Relaxed structures from a DFT study of N on Se's site in free-standing monolayer 1T-SnSe2

They can include metastable forms and reference structures, such as a clean host or a free molecule. Learned potentials proposed many of the starting structures, and made any amorphous part.

A slab (NSe71Sn36, charge +2, net moment 1 μB), relaxed in r2SCAN+rVV10:
108
Lattice="22.8928 0 0 -11.4464 19.8258 0 0 0 19" pbc="T T F"
Se 2.272 0.903 7.657
Se 18.909 4.504 7.915
Se 3.813 4.386 8.006
Se 11.477 17.638 8.038
Se 5.804 1.048 8.1
Se 9.566 1.082 8.131
Se 13.352 1.096 8.131
Se 17.145 1.106 8.1
Se 20.972 1.132 8.111
Se -0.041 4.417 8.087
Se 7.63 4.394 8.076
Se 11.422 4.405 8.098
Se 15.196 4.422 8.068
Se -1.93 7.737 8.091
Se 1.894 7.701 8.122
Se 5.714 7.713 8.088
Se 9.524 7.72 8.088
Se 13.322 7.732 8.084
Se 17.122 7.763 8.071
Se -3.815 11.02 8.14
Se 7.621 11.028 8.122
Se 11.434 11.027 8.102
Se 15.25 11.037 8.117
Se 9.541 14.333 8.114
Se 13.365 14.318 8.105
Se -7.538 17.553 8.121
Se 7.647 17.645 8.147
Se 0.007 11.008 8.154
Se 3.81 11.015 8.151
Se -5.693 14.295 8.152
Se -1.888 14.305 8.174
Se 1.921 14.315 8.174
Se 5.729 14.333 8.162
Se -3.772 17.591 8.173
Se 0.023 17.609 8.169
Se 3.833 17.622 8.161
N 1.192 1.518 8.961
Sn 20.725 3.459 9.376
Sn 5.766 3.283 9.639
Sn 17.074 3.329 9.628
Sn 1.987 3.443 9.567
Sn 19.009 6.681 9.626
Sn 11.385 19.689 9.601
Sn 15.246 0.004 9.719
Sn 19.027 0.021 9.697
Sn 9.544 3.302 9.688
Sn 13.32 3.314 9.687
Sn 3.826 6.628 9.656
Sn 7.629 6.611 9.657
Sn 11.425 6.619 9.67
Sn 15.215 6.635 9.651
Sn -0.042 6.653 9.676
Sn -1.918 9.928 9.716
Sn 1.906 9.921 9.731
Sn 5.724 9.918 9.703
Sn 9.529 9.918 9.683
Sn 13.335 9.923 9.683
Sn 17.145 9.935 9.7
Sn -7.624 13.207 9.717
Sn -3.796 13.196 9.745
Sn 3.822 13.217 9.747
Sn 7.631 13.218 9.717
Sn 11.445 13.213 9.685
Sn -9.493 16.484 9.669
Sn -5.658 16.457 9.749
Sn 5.721 16.524 9.747
Sn 9.535 16.507 9.689
Sn -7.451 19.711 9.71
Sn -3.735 19.798 9.731
Sn 0.024 19.82 9.731
Sn 0.015 13.21 9.752
Sn -1.869 16.499 9.757
Sn 1.923 16.515 9.753
Se 3.752 2.163 11.13
Se 19.127 2.282 11.171
Se -1.943 5.431 11.163
Se 5.685 5.47 11.216
Se 13.337 5.521 11.249
Se 17.156 5.516 11.198
Se 11.463 15.469 11.247
Se -9.519 18.792 11.159
Se 7.617 2.205 11.269
Se 11.442 2.213 11.287
Se 15.266 2.229 11.27
Se 1.834 5.438 11.259
Se 9.512 5.508 11.25
Se -3.83 8.791 11.273
Se -0.017 8.785 11.294
Se 3.803 8.768 11.282
Se 7.617 8.795 11.26
Se 11.429 8.815 11.258
Se 15.242 8.812 11.258
Se -5.728 12.106 11.308
Se -1.899 12.094 11.325
Se 1.916 12.099 11.327
Se 5.732 12.109 11.306
Se 9.543 12.128 11.275
Se 13.341 12.129 11.275
Se -7.634 15.422 11.299
Se -3.788 15.395 11.343
Se 0.023 15.408 11.341
Se 3.833 15.423 11.333
Se 7.662 15.453 11.304
Se -5.67 18.699 11.339
Se -1.876 18.719 11.331
Se 1.926 18.733 11.321
Se 5.738 18.758 11.307
Se 9.57 18.828 11.286

A slab (NSe71Sn36, net moment 1 μB), relaxed in r2SCAN+rVV10:
108
Lattice="22.8928 0 0 -11.4464 19.8258 0 0 0 19" pbc="T T F"
Se 1.968 1.068 7.811
Se 20.928 1.069 7.812
Se -0.001 4.474 7.813
Se 3.817 4.406 7.932
Se 19.077 4.407 7.933
Se 11.449 17.623 7.93
Se 5.752 1.102 7.965
Se 9.545 1.1 8.024
Se 13.346 1.101 8.022
Se 17.143 1.103 7.962
Se 7.633 4.404 8
Se 11.446 4.403 8.022
Se 15.259 4.407 8
Se -1.922 7.733 7.965
Se 1.922 7.732 7.963
Se 5.725 7.71 7.996
Se 9.54 7.709 8.013
Se 13.354 7.71 8.016
Se 17.169 7.713 8.001
Se -3.818 11.021 8.025
Se -0.001 11.025 8.016
Se 3.817 11.02 8.017
Se 7.63 11.014 8.015
Se 11.448 11.012 8.012
Se 15.265 11.016 8.023
Se -5.718 14.314 8.025
Se -1.907 14.32 8.038
Se 1.905 14.32 8.033
Se 5.718 14.314 8.015
Se 9.54 14.317 7.993
Se 13.358 14.317 7.998
Se -7.616 17.599 7.965
Se -3.806 17.618 8.019
Se -0.001 17.622 8.037
Se 3.805 17.619 8.012
Se 7.619 17.601 7.959
Sn 0.002 0.101 9.408
Sn -1.821 3.255 9.411
Sn 1.82 3.255 9.408
Sn 3.813 0.002 9.486
Sn 19.081 0.002 9.485
Sn 5.688 3.304 9.541
Sn 17.204 3.304 9.538
Sn -3.798 6.579 9.54
Sn 0.001 6.606 9.487
Sn 3.799 6.578 9.538
Sn -9.556 16.551 9.538
Sn 9.556 16.553 9.534
Sn 7.627 0.002 9.586
Sn 11.447 0.002 9.61
Sn 15.266 0.002 9.58
Sn 9.529 3.306 9.594
Sn 13.364 3.306 9.593
Sn 7.623 6.604 9.576
Sn 11.446 6.608 9.592
Sn 15.27 6.604 9.58
Sn -5.72 9.904 9.595
Sn -1.907 9.909 9.584
Sn 1.908 9.909 9.58
Sn 5.72 9.904 9.586
Sn 9.538 9.914 9.587
Sn 13.355 9.914 9.592
Sn -7.637 13.225 9.594
Sn -3.817 13.217 9.611
Sn 0 13.215 9.611
Sn 3.817 13.216 9.603
Sn 7.638 13.225 9.584
Sn 11.446 13.226 9.574
Sn -5.726 16.525 9.586
Sn -1.909 16.523 9.613
Sn 1.91 16.523 9.609
Sn 5.727 16.524 9.576
N 0 2.204 10.11
Se 9.588 18.826 11.05
Se 3.701 2.193 11.053
Se 7.586 2.21 11.149
Se 15.308 2.208 11.147
Se 19.191 2.193 11.052
Se -1.842 5.413 11.053
Se 1.844 5.413 11.052
Se 5.694 5.491 11.132
Se 17.199 5.489 11.134
Se -3.797 8.769 11.149
Se 0.002 8.774 11.129
Se 3.799 8.77 11.144
Se -7.66 15.457 11.148
Se 7.658 15.456 11.14
Se 11.445 15.453 11.129
Se -5.757 18.744 11.131
Se 5.757 18.742 11.125
Se -9.588 18.827 11.052
Se 11.447 2.209 11.176
Se 9.528 5.508 11.165
Se 13.364 5.507 11.166
Se 7.625 8.804 11.161
Se 11.445 8.813 11.168
Se 15.266 8.803 11.167
Se -5.729 12.113 11.177
Se -1.907 12.103 11.18
Se 1.911 12.103 11.175
Se 5.73 12.113 11.168
Se 9.542 12.125 11.16
Se 13.347 12.125 11.164
Se -3.827 15.426 11.181
Se 0.002 15.42 11.189
Se 3.829 15.425 11.173
Se -1.917 18.732 11.181
Se 1.921 18.732 11.177

A slab (NSe71Sn36, net moment 1 μB), relaxed in r2SCAN+rVV10:
108
Lattice="22.8928 0 0 -11.4464 19.8258 0 0 0 19" pbc="T T F"
Se 2.276 0.887 7.692
Se 18.885 4.516 7.883
Se 5.889 1.064 8.001
Se 20.92 1.11 8.038
Se 3.774 4.375 7.983
Se 7.642 4.411 8.044
Se 15.193 4.433 8.049
Se -0.041 4.457 8.034
Se 17.111 7.757 8.049
Se -7.517 17.497 8.005
Se 11.452 17.674 7.991
Se 9.605 1.079 8.099
Se 13.354 1.088 8.116
Se 17.118 1.108 8.066
Se 11.417 4.412 8.081
Se 1.888 7.696 8.086
Se 5.706 7.706 8.061
Se 9.518 7.712 8.067
Se 13.316 7.733 8.066
Se -1.94 7.752 8.061
Se -3.805 11.022 8.115
Se -0.003 11.012 8.129
Se 3.813 11.022 8.122
Se 7.606 11.031 8.09
Se 11.436 11.034 8.071
Se 15.242 11.038 8.085
Se -5.672 14.273 8.102
Se -1.881 14.287 8.142
Se 5.717 14.319 8.126
Se 9.534 14.337 8.068
Se 13.355 14.307 8.051
Se -3.754 17.587 8.099
Se 0.041 17.616 8.142
Se 3.818 17.628 8.134
Se 7.634 17.647 8.094
Se 1.923 14.311 8.15
N 1.005 1.622 8.819
Sn 20.738 3.447 9.301
Sn -7.511 19.757 9.513
Sn 19.033 0.034 9.637
Sn 5.754 3.257 9.581
Sn 17.079 3.329 9.601
Sn 1.963 3.379 9.559
Sn -0.051 6.63 9.629
Sn 3.81 6.594 9.621
Sn 7.618 6.602 9.632
Sn 15.212 6.638 9.631
Sn 19.011 6.675 9.599
Sn 11.446 13.233 9.639
Sn -9.482 16.52 9.589
Sn 9.549 16.534 9.63
Sn 11.409 19.742 9.564
Sn 15.248 0.007 9.696
Sn 9.537 3.297 9.661
Sn 13.319 3.314 9.673
Sn 11.418 6.62 9.652
Sn -1.921 9.922 9.691
Sn 1.905 9.905 9.7
Sn 5.717 9.907 9.672
Sn 9.524 9.922 9.653
Sn 13.33 9.933 9.655
Sn 17.144 9.939 9.674
Sn -7.625 13.223 9.666
Sn -3.801 13.201 9.711
Sn 0.015 13.206 9.726
Sn 3.824 13.213 9.718
Sn 7.633 13.226 9.676
Sn -5.671 16.476 9.656
Sn -1.873 16.502 9.711
Sn 1.925 16.515 9.728
Sn 5.729 16.528 9.707
Sn -3.75 19.803 9.654
Sn 0.021 19.822 9.711
Se 3.777 2.151 11.09
Se 19.112 2.285 11.125
Se -1.959 5.438 11.122
Se -9.511 18.786 11.095
Se 7.627 2.196 11.222
Se 15.275 2.23 11.25
Se 1.819 5.423 11.217
Se 5.688 5.464 11.176
Se 9.511 5.509 11.225
Se 13.335 5.536 11.231
Se 17.146 5.522 11.172
Se 3.81 8.747 11.248
Se -3.83 8.787 11.248
Se 7.609 8.788 11.23
Se 11.433 8.819 11.233
Se 15.228 8.813 11.233
Se 9.547 12.145 11.234
Se 13.339 12.138 11.231
Se -7.625 15.428 11.227
Se 11.467 15.472 11.185
Se -5.726 18.727 11.195
Se 9.568 18.845 11.224
Se 11.435 2.21 11.271
Se -0.028 8.764 11.259
Se -5.733 12.122 11.273
Se -1.906 12.096 11.295
Se 1.921 12.101 11.298
Se 5.735 12.107 11.27
Se -3.807 15.407 11.283
Se 0.026 15.404 11.308
Se 3.833 15.414 11.302
Se 7.683 15.456 11.255
Se -1.892 18.725 11.282
Se 1.924 18.733 11.297
Se 5.749 18.773 11.266

A slab (NSe71Sn36, charge +1), relaxed in r2SCAN+rVV10:
108
Lattice="22.8928 0 0 -11.4464 19.8258 0 0 0 19" pbc="T T F"
Se 2.279 0.885 7.682
Se 18.884 4.517 7.89
Se 5.897 1.072 7.998
Se 20.923 1.132 8.046
Se -0.056 4.443 8.043
Se 3.779 4.371 7.98
Se 7.636 4.403 8.045
Se 13.359 14.316 8.05
Se -7.519 17.486 8.001
Se 11.458 17.672 7.985
Se 9.607 1.082 8.104
Se 13.357 1.098 8.126
Se 17.118 1.111 8.075
Se 11.425 4.408 8.088
Se 15.186 4.425 8.063
Se 1.891 7.707 8.091
Se 5.705 7.707 8.059
Se 9.523 7.72 8.068
Se 13.319 7.731 8.073
Se -1.943 7.75 8.072
Se 17.115 7.767 8.063
Se -3.812 11.015 8.127
Se 0.003 11.008 8.141
Se 3.803 11.015 8.126
Se 7.614 11.025 8.089
Se 11.431 11.025 8.071
Se 15.249 11.032 8.091
Se -5.673 14.269 8.107
Se 5.718 14.331 8.129
Se 9.532 14.337 8.063
Se -3.747 17.583 8.105
Se 3.824 17.624 8.143
Se 7.626 17.64 8.096
Se -1.879 14.297 8.153
Se 1.918 14.313 8.159
Se 0.034 17.609 8.153
N 1.013 1.618 8.814
Sn 20.729 3.452 9.309
Sn -7.508 19.755 9.502
Sn 19.035 0.033 9.641
Sn 5.755 3.255 9.578
Sn 17.077 3.329 9.613
Sn 1.964 3.378 9.556
Sn -0.049 6.629 9.636
Sn 3.811 6.593 9.619
Sn 7.619 6.601 9.63
Sn 15.212 6.637 9.643
Sn 19.01 6.676 9.612
Sn 11.447 13.232 9.635
Sn -9.48 16.518 9.583
Sn 9.55 16.534 9.624
Sn 11.412 19.741 9.56
Sn 15.247 0.008 9.705
Sn 9.537 3.297 9.664
Sn 13.317 3.314 9.683
Sn 11.419 6.619 9.656
Sn -1.922 9.922 9.703
Sn 1.903 9.906 9.706
Sn 5.717 9.907 9.669
Sn 9.525 9.921 9.651
Sn 13.331 9.932 9.659
Sn 17.143 9.94 9.685
Sn -7.625 13.222 9.669
Sn -3.802 13.202 9.721
Sn 0.013 13.208 9.738
Sn 3.822 13.214 9.723
Sn 7.634 13.226 9.672
Sn -5.672 16.476 9.659
Sn -1.875 16.503 9.722
Sn 1.923 16.516 9.739
Sn 5.728 16.529 9.709
Sn -3.75 19.804 9.657
Sn 0.02 19.823 9.72
Se 3.782 2.158 11.081
Se 19.127 2.293 11.13
Se -1.959 5.419 11.128
Se -9.515 18.776 11.084
Se 7.622 2.2 11.223
Se 1.824 5.423 11.217
Se 5.685 5.454 11.171
Se 9.51 5.509 11.228
Se 13.332 5.527 11.24
Se 17.148 5.52 11.185
Se 3.802 8.753 11.245
Se 7.616 8.796 11.227
Se 11.424 8.824 11.234
Se 15.234 8.821 11.241
Se 9.544 12.136 11.229
Se 13.339 12.14 11.232
Se -7.632 15.429 11.227
Se 7.675 15.461 11.25
Se 11.473 15.481 11.177
Se -5.731 18.73 11.195
Se 9.571 18.841 11.221
Se 11.441 2.218 11.277
Se 15.268 2.233 11.26
Se -3.837 8.791 11.259
Se -0.02 8.77 11.265
Se -5.738 12.113 11.28
Se -1.906 12.097 11.306
Se 1.918 12.091 11.304
Se 5.738 12.107 11.269
Se -3.805 15.415 11.29
Se 0.018 15.409 11.318
Se 3.842 15.423 11.306
Se -1.898 18.719 11.289
Se 1.924 18.733 11.307
Se 5.748 18.762 11.269

A slab (NSe71Sn36, charge +1), relaxed in r2SCAN+rVV10:
108
Lattice="22.8928 0 0 -11.4464 19.8258 0 0 0 19" pbc="T T F"
Se 2.028 1.035 7.691
Se 20.867 1.035 7.684
Se 0.001 4.544 7.69
Se 3.814 4.403 7.914
Se 19.079 4.407 7.908
Se 11.449 17.624 7.906
Se 5.802 1.09 7.966
Se 17.089 1.092 7.954
Se 15.237 4.41 8.047
Se 5.735 7.727 8.048
Se -1.938 7.786 7.962
Se 1.937 7.784 7.961
Se 9.531 14.297 8.042
Se 13.366 14.297 8.05
Se -7.58 17.561 7.964
Se 7.581 17.559 7.951
Se 9.564 1.101 8.113
Se 13.323 1.102 8.107
Se 7.652 4.406 8.052
Se 11.444 4.403 8.109
Se 9.545 7.713 8.094
Se 13.346 7.715 8.096
Se 17.155 7.731 8.05
Se -3.83 11.041 8.114
Se 3.827 11.038 8.105
Se 7.628 11.014 8.103
Se 11.447 11.005 8.093
Se 15.265 11.017 8.112
Se -0.003 11.054 8.1
Se -5.708 14.296 8.115
Se 5.707 14.294 8.101
Se -3.783 17.604 8.104
Se 3.778 17.604 8.092
Se -1.91 14.32 8.161
Se 1.903 14.319 8.154
Se -0.004 17.623 8.157
Sn -0.001 0.198 9.307
Sn -1.737 3.206 9.311
Sn 1.735 3.205 9.317
Sn 3.801 0.007 9.418
Sn 19.089 0.007 9.405
Sn -0.001 6.595 9.415
Sn 5.66 3.296 9.535
Sn 17.231 3.296 9.524
Sn -3.778 6.56 9.527
Sn 3.775 6.559 9.531
Sn -9.563 16.578 9.528
Sn 9.562 16.58 9.521
Sn 15.268 -0.001 9.642
Sn 7.619 6.602 9.634
Sn 15.272 6.603 9.635
Sn 1.901 9.908 9.648
Sn 11.446 13.23 9.632
Sn 5.724 16.529 9.639
Sn 7.622 -0.001 9.655
Sn 9.522 3.305 9.69
Sn 13.369 3.305 9.687
Sn 11.446 6.611 9.68
Sn -5.717 9.899 9.692
Sn -1.904 9.908 9.652
Sn 5.714 9.9 9.683
Sn 9.54 9.912 9.677
Sn 13.351 9.912 9.682
Sn -7.64 13.23 9.691
Sn -3.814 13.219 9.743
Sn -0.001 13.219 9.734
Sn 3.811 13.22 9.729
Sn 7.638 13.231 9.68
Sn -5.727 16.529 9.655
Sn -1.908 16.522 9.738
Sn 1.906 16.522 9.729
Sn -0.001 19.822 9.736
N -0.004 2.203 10.03
Se 3.654 2.193 11.004
Se 19.234 2.193 10.995
Se -1.823 5.373 11
Se 1.818 5.376 11.002
Se -9.615 18.866 11
Se 9.606 18.866 10.992
Se 5.808 18.774 11.146
Se 7.544 2.22 11.203
Se 15.348 2.217 11.194
Se 5.668 5.478 11.157
Se 9.516 5.512 11.248
Se 13.374 5.51 11.246
Se 17.223 5.474 11.153
Se -3.787 8.728 11.201
Se -0.001 8.712 11.156
Se 3.785 8.731 11.197
Se 7.621 8.793 11.244
Se 15.267 8.79 11.249
Se 9.549 12.134 11.242
Se 13.337 12.133 11.248
Se -7.691 15.487 11.202
Se 7.685 15.488 11.189
Se 11.443 15.483 11.151
Se -5.813 18.775 11.161
Se 11.446 2.217 11.276
Se 11.443 8.812 11.262
Se -5.737 12.109 11.28
Se -1.906 12.078 11.289
Se 1.908 12.078 11.283
Se 5.734 12.111 11.268
Se -3.849 15.441 11.291
Se 0.002 15.421 11.316
Se 3.849 15.441 11.278
Se -1.941 18.744 11.289
Se 1.943 18.743 11.282

A slab (NSe71Sn36, net moment 1 μB), relaxed in HSE06:
108
Lattice="22.9362 0 0 -11.4681 19.8634 0 0 0 19" pbc="T T F"
Se 1.965 1.071 7.834
Se 20.97 1.071 7.837
Se -0.001 4.477 7.833
Se 5.755 1.108 7.977
Se 9.562 1.107 8.027
Se 13.377 1.106 8.029
Se 17.182 1.105 7.981
Se 3.822 4.416 7.955
Se 7.646 4.418 8.018
Se 11.468 4.416 8.036
Se 15.289 4.416 8.015
Se 19.114 4.413 7.952
Se -1.924 7.741 7.977
Se 1.927 7.743 7.982
Se 5.737 7.727 8.023
Se 9.557 7.728 8.041
Se 13.377 7.727 8.036
Se 17.199 7.725 8.014
Se -3.827 11.037 8.026
Se 0.003 11.039 8.02
Se 3.829 11.038 8.039
Se 7.645 11.037 8.049
Se 11.466 11.035 8.042
Se 15.289 11.035 8.036
Se -5.736 14.341 8.027
Se -1.911 14.344 8.029
Se 1.916 14.344 8.037
Se 5.736 14.34 8.042
Se 9.556 14.344 8.029
Se 13.376 14.344 8.021
Se -7.64 17.636 7.98
Se 7.638 17.634 7.989
Se -3.818 17.654 8.015
Se 0.003 17.657 8.031
Se 3.822 17.653 8.025
Se 11.466 17.657 7.961
Sn 0.001 0.103 9.423
Sn -1.824 3.26 9.419
Sn 1.822 3.26 9.418
Sn 3.817 0.003 9.49
Sn 19.119 0.004 9.496
Sn 5.698 3.311 9.543
Sn 17.237 3.312 9.541
Sn -3.806 6.59 9.54
Sn 0 6.615 9.491
Sn 3.806 6.59 9.546
Sn -9.575 16.584 9.547
Sn 7.641 0.002 9.572
Sn 11.469 0.002 9.593
Sn 15.296 0.002 9.578
Sn 9.547 3.312 9.59
Sn 13.39 3.312 9.59
Sn 7.637 6.616 9.587
Sn 11.468 6.62 9.599
Sn 15.299 6.617 9.581
Sn -5.73 9.922 9.588
Sn -1.91 9.926 9.574
Sn 1.91 9.926 9.581
Sn 5.731 9.922 9.602
Sn 9.556 9.933 9.606
Sn 13.381 9.933 9.599
Sn -3.824 13.241 9.591
Sn 0 13.24 9.592
Sn 3.824 13.241 9.606
Sn -7.652 13.25 9.591
Sn 7.652 13.251 9.605
Sn 11.468 13.252 9.591
Sn -5.738 16.557 9.573
Sn -1.913 16.554 9.588
Sn 1.914 16.554 9.594
Sn 5.739 16.557 9.587
Sn 9.575 16.585 9.554
N 0 2.208 10.114
Se 3.709 2.197 11.045
Se 19.226 2.201 11.046
Se -1.848 5.425 11.044
Se 1.845 5.423 11.046
Se -9.603 18.864 11.048
Se 7.602 2.209 11.129
Se 15.335 2.212 11.131
Se 5.704 5.498 11.126
Se 17.232 5.501 11.121
Se -3.804 8.788 11.128
Se -0.003 8.792 11.112
Se 3.801 8.787 11.138
Se -1.912 12.129 11.148
Se -7.667 15.487 11.131
Se -3.83 15.455 11.146
Se 7.67 15.488 11.144
Se 11.471 15.484 11.132
Se -5.763 18.777 11.108
Se -1.92 18.764 11.146
Se 5.764 18.781 11.117
Se 9.606 18.865 11.052
Se 11.468 2.209 11.153
Se 9.547 5.513 11.156
Se 13.391 5.515 11.153
Se 7.639 8.819 11.163
Se 11.471 8.827 11.165
Se 15.3 8.82 11.153
Se -5.734 12.138 11.152
Se 1.907 12.129 11.155
Se 5.734 12.137 11.167
Se 9.562 12.148 11.165
Se 13.38 12.149 11.158
Se -0.002 15.45 11.153
Se 3.828 15.457 11.158
Se 1.919 18.765 11.15

A slab (NSe71Sn36, charge -1), relaxed in r2SCAN+rVV10:
108
Lattice="22.8928 0 0 -11.4464 19.8258 0 0 0 19" pbc="T T F"
Se 2.009 1.044 7.798
Se 20.885 1.044 7.798
Se 0 4.522 7.797
Se 5.764 1.098 7.983
Se 9.549 1.101 8.047
Se 13.344 1.101 8.047
Se 17.129 1.098 7.983
Se 3.781 4.387 7.979
Se 7.626 4.405 8.033
Se 15.267 4.406 8.032
Se 19.112 4.386 7.979
Se -1.924 7.748 7.982
Se 1.925 7.748 7.983
Se 5.72 7.707 8.033
Se 17.173 7.707 8.032
Se -3.82 11.024 8.047
Se 0 11.029 8.036
Se 3.82 11.024 8.047
Se -5.718 14.311 8.047
Se 5.718 14.311 8.047
Se 9.541 14.324 8.033
Se 13.353 14.324 8.033
Se -7.607 17.591 7.984
Se -3.803 17.617 8.037
Se 3.803 17.616 8.036
Se 7.607 17.59 7.983
Se 11.447 17.664 7.98
Se 11.446 4.404 8.054
Se 9.538 7.71 8.053
Se 13.355 7.71 8.052
Se 7.629 11.016 8.054
Se 11.447 11.016 8.053
Se 15.264 11.016 8.054
Se -1.907 14.32 8.056
Se 1.907 14.32 8.056
Se 0 17.623 8.056
Sn 3.795 0.012 9.495
Sn 19.097 0.012 9.495
Sn 0.001 0.231 9.461
Sn -1.709 3.19 9.462
Sn 1.708 3.191 9.46
Sn 0.001 6.587 9.494
Sn 7.619 0.007 9.604
Sn 11.447 0.005 9.63
Sn 15.275 0.007 9.603
Sn 5.652 3.298 9.565
Sn 9.52 3.305 9.62
Sn 13.373 3.305 9.619
Sn 17.24 3.299 9.563
Sn -3.775 6.551 9.563
Sn 3.776 6.551 9.564
Sn 7.611 6.598 9.611
Sn 11.447 6.606 9.625
Sn 15.282 6.598 9.61
Sn -5.714 9.897 9.62
Sn -1.907 9.9 9.603
Sn 1.907 9.9 9.604
Sn 5.714 9.897 9.62
Sn 9.536 9.915 9.625
Sn 13.357 9.915 9.625
Sn -7.641 13.234 9.62
Sn -3.819 13.216 9.63
Sn 0 13.213 9.628
Sn 3.82 13.216 9.63
Sn 7.641 13.234 9.62
Sn 11.446 13.241 9.611
Sn -5.734 16.53 9.604
Sn -1.912 16.525 9.628
Sn 1.913 16.525 9.628
Sn 5.735 16.53 9.604
Sn -9.569 16.586 9.564
Sn 9.569 16.587 9.564
N 0 2.204 10.231
Se 3.701 2.187 11.074
Se 19.192 2.188 11.074
Se -1.836 5.417 11.073
Se 1.837 5.417 11.073
Se 0 8.773 11.143
Se -5.757 18.745 11.144
Se 5.757 18.745 11.143
Se -9.582 18.832 11.074
Se 9.582 18.833 11.074
Se 7.582 2.212 11.169
Se 11.447 2.211 11.198
Se 15.311 2.212 11.168
Se 5.692 5.49 11.163
Se 9.528 5.508 11.195
Se 13.365 5.508 11.195
Se 17.202 5.49 11.162
Se -3.798 8.766 11.168
Se 3.798 8.766 11.169
Se 7.625 8.803 11.195
Se 11.447 8.812 11.202
Se 15.268 8.803 11.195
Se -5.729 12.113 11.198
Se -1.909 12.103 11.196
Se 1.909 12.103 11.196
Se 5.73 12.113 11.198
Se 9.544 12.126 11.195
Se 13.349 12.126 11.195
Se -3.827 15.426 11.196
Se 0 15.421 11.203
Se 3.828 15.426 11.196
Se -7.662 15.459 11.169
Se 7.662 15.459 11.169
Se 11.446 15.457 11.163
Se -1.918 18.733 11.196
Se 1.919 18.733 11.196

A slab (NSe71Sn36, charge -1, net moment 2 μB), relaxed in r2SCAN+rVV10:
108
Lattice="22.8928 0 0 -11.4464 19.8258 0 0 0 19" pbc="T T F"
Se 1.956 1.073 7.808
Se 20.936 1.074 7.811
Se -0.001 4.462 7.809
Se 3.817 4.407 7.939
Se 19.076 4.406 7.94
Se 11.446 17.622 7.941
Se 5.759 1.108 7.968
Se 9.537 1.107 8.027
Se 13.357 1.107 8.028
Se 17.134 1.108 7.971
Se 7.633 4.397 8.007
Se 11.446 4.405 8.031
Se 15.26 4.397 8.008
Se -1.931 7.737 7.967
Se 1.931 7.738 7.968
Se 5.717 7.717 8.007
Se 9.548 7.716 8.024
Se 13.344 7.716 8.024
Se 17.176 7.716 8.006
Se -3.819 11.01 8.025
Se 0 11.024 8.02
Se 3.819 11.011 8.028
Se 7.629 11.016 8.032
Se 11.446 11.004 8.024
Se 15.263 11.015 8.029
Se -5.729 14.318 8.025
Se -1.898 14.325 8.037
Se 1.899 14.325 8.04
Se 5.729 14.319 8.03
Se 9.529 14.322 8.009
Se 13.362 14.322 8.007
Se -7.619 17.589 7.968
Se -3.807 17.619 8.02
Se 0.001 17.613 8.039
Se 3.808 17.619 8.024
Se 7.618 17.59 7.971
Sn 0 0.104 9.414
Sn -1.819 3.253 9.414
Sn 1.818 3.253 9.411
Sn 3.81 0.004 9.49
Sn 19.084 0.004 9.494
Sn 5.686 3.304 9.546
Sn 17.206 3.304 9.548
Sn -3.797 6.578 9.546
Sn 0 6.602 9.49
Sn 3.797 6.577 9.546
Sn -9.557 16.554 9.547
Sn 9.556 16.554 9.549
Sn 7.626 0.002 9.588
Sn 11.446 0.003 9.615
Sn 15.267 0.002 9.591
Sn 9.528 3.306 9.601
Sn 13.364 3.306 9.602
Sn 7.622 6.604 9.587
Sn 11.446 6.608 9.602
Sn 15.271 6.604 9.587
Sn -5.719 9.904 9.599
Sn -1.907 9.908 9.587
Sn 1.906 9.908 9.588
Sn 5.719 9.904 9.602
Sn 9.537 9.914 9.602
Sn 13.355 9.914 9.601
Sn -7.637 13.226 9.599
Sn -3.817 13.217 9.611
Sn 0 13.215 9.613
Sn 3.817 13.217 9.616
Sn 7.637 13.226 9.603
Sn 11.446 13.228 9.588
Sn -5.727 16.526 9.587
Sn -1.91 16.523 9.613
Sn 1.91 16.523 9.616
Sn 5.727 16.526 9.592
N 0 2.204 10.121
Se 3.7 2.205 11.06
Se 19.192 2.206 11.063
Se -1.852 5.408 11.061
Se 1.852 5.407 11.06
Se 5.684 5.485 11.142
Se 17.209 5.486 11.143
Se -0.001 8.783 11.135
Se 11.447 15.466 11.144
Se -5.749 18.739 11.135
Se 5.749 18.74 11.139
Se -9.597 18.823 11.061
Se 9.598 18.824 11.063
Se 7.585 2.208 11.153
Se 11.446 2.219 11.185
Se 15.307 2.209 11.156
Se 9.537 5.503 11.176
Se 13.356 5.503 11.177
Se -3.797 8.77 11.152
Se 3.796 8.769 11.154
Se 7.626 8.812 11.177
Se 11.447 8.812 11.179
Se 15.267 8.813 11.175
Se -5.737 12.108 11.182
Se -1.9 12.098 11.183
Se 1.899 12.097 11.185
Se 5.737 12.108 11.186
Se 9.536 12.12 11.178
Se 13.358 12.12 11.176
Se -3.828 15.436 11.183
Se -0.001 15.42 11.192
Se 3.827 15.437 11.187
Se -7.658 15.457 11.153
Se 7.659 15.458 11.157
Se -1.928 18.727 11.184
Se 1.927 18.727 11.186
